Relaxed structures: P63/mmc Mg(0001) on I4/mmm Mn2Au(110)

7 cells of Mg(0001) on 3 of Mn2Au(110), with [1-540] along [3-3-1]; the film is strained by +1.7% and −2.6% in the plane and +0.3% along its normal. The learned potential PET-MAD placed the film on the substrate, for up to three pairs of terminations. DFT then relaxed up to 6 Å on each side of the interface, with the rest of the substrate held and the rest of the film rigid, and the same atoms of each slab alone.

The interface (Au15Mg35Mn30), relaxed in r2SCAN+rVV10:
80
Lattice="-7.0134 -4.2267 0 7.0134 -4.2267 0 0 0 35.84" pbc="T T F"
Mn -2.338 -7.027 6.824
Mn 2.338 -7.027 6.824
Mn 0 -5.653 6.824
Au -2.338 -4.227 6.824
Au 2.338 -4.227 6.824
Mn 0 -2.801 6.824
Mn -2.338 -1.426 6.824
Mn 2.338 -1.426 6.824
Au 0 0 6.824
Mn 0 -7.027 9.162
Mn -2.338 -5.653 9.162
Mn 2.338 -5.653 9.162
Au -4.676 -4.227 9.162
Au 0 -4.227 9.162
Au 4.676 -4.227 9.162
Mn -2.338 -2.801 9.162
Mn 2.338 -2.801 9.162
Mn 0 -1.426 9.162
Mn -2.338 -7.027 11.5
Mn 2.338 -7.027 11.5
Mn 0 -5.653 11.5
Au -2.338 -4.227 11.5
Au 2.338 -4.227 11.5
Mn 0 -2.801 11.5
Mn -2.338 -1.426 11.5
Mn 2.338 -1.426 11.5
Au 0 0 11.5
Au -4.666 -4.229 13.846
Au 0.003 -4.238 13.807
Au 4.667 -4.214 13.787
Mn -2.335 -2.81 13.821
Mn 0.004 -1.425 13.84
Mn 0.002 -7.05 13.875
Mn -2.328 -5.642 13.858
Mn 2.329 -5.636 13.861
Mn 2.337 -2.805 13.856
Mn -2.325 -1.417 16.017
Mn -2.247 -7.026 16.123
Mn 2.297 -6.971 16.138
Mn -0.03 -2.881 16.109
Mn 0.004 -5.636 16.152
Mn 2.347 -1.451 16.172
Au -2.43 -4.197 16.253
Au 2.415 -4.179 16.284
Au 0.04 -0.087 16.275
Mg -0.401 -7.408 18.599
Mg 1.647 -5.175 18.603
Mg -1.257 -4.47 18.59
Mg -4.254 -3.976 18.621
Mg 3.534 -2.742 18.63
Mg 0.658 -1.892 18.623
Mg -2.352 -1.49 18.756
Mg 1.366 -6.876 21.205
Mg -1.648 -6.245 21.207
Mg 0.382 -3.828 21.2
Mg 2.363 -1.436 21.249
Mg 3.352 -4.458 21.264
Mg -2.633 -3.257 21.26
Mg -0.638 -0.806 21.258
Mg -0.341 -7.506 23.842
Mg 1.662 -5.091 23.842
Mg -1.343 -4.487 23.842
Mg -4.349 -3.883 23.842
Mg 3.666 -2.675 23.842
Mg 0.661 -2.072 23.842
Mg -2.345 -1.468 23.842
Mg 1.363 -6.859 26.442
Mg -1.643 -6.255 26.442
Mg 3.367 -4.443 26.442
Mg 0.361 -3.84 26.442
Mg -2.645 -3.236 26.442
Mg 2.365 -1.424 26.442
Mg -0.641 -0.821 26.442
Mg -0.34 -7.506 29.064
Mg 1.664 -5.091 29.064
Mg -1.342 -4.487 29.064
Mg -4.348 -3.883 29.064
Mg 3.667 -2.675 29.064
Mg 0.662 -2.072 29.064
Mg -2.344 -1.468 29.064

The strained slab of P63/mmc Mg(0001) alone (Mg35), relaxed in r2SCAN+rVV10:
35
Lattice="-7.0134 -4.2267 0 7.0134 -4.2267 0 0 0 24" pbc="T T F"
Mg -0.329 -7.51 6.706
Mg 1.675 -5.095 6.707
Mg -1.331 -4.491 6.704
Mg -4.336 -3.888 6.707
Mg 3.679 -2.68 6.706
Mg 0.673 -2.076 6.706
Mg -2.333 -1.472 6.705
Mg 1.346 -6.866 9.379
Mg -1.66 -6.261 9.378
Mg 3.35 -4.451 9.379
Mg 0.344 -3.847 9.378
Mg -2.662 -3.243 9.378
Mg 2.347 -1.432 9.379
Mg -0.658 -0.828 9.378
Mg -0.348 -7.514 11.998
Mg 1.656 -5.099 11.998
Mg -1.35 -4.495 11.998
Mg -4.356 -3.891 11.998
Mg 3.66 -2.683 11.998
Mg 0.654 -2.08 11.998
Mg -2.352 -1.476 11.998
Mg 1.356 -6.867 14.599
Mg -1.649 -6.263 14.599
Mg 3.36 -4.451 14.599
Mg 0.355 -3.848 14.599
Mg -2.651 -3.244 14.599
Mg 2.358 -1.432 14.599
Mg -0.647 -0.829 14.599
Mg -0.347 -7.514 17.22
Mg 1.657 -5.099 17.22
Mg -1.349 -4.495 17.22
Mg -4.354 -3.891 17.22
Mg 3.661 -2.683 17.22
Mg 0.655 -2.08 17.22
Mg -2.351 -1.476 17.22
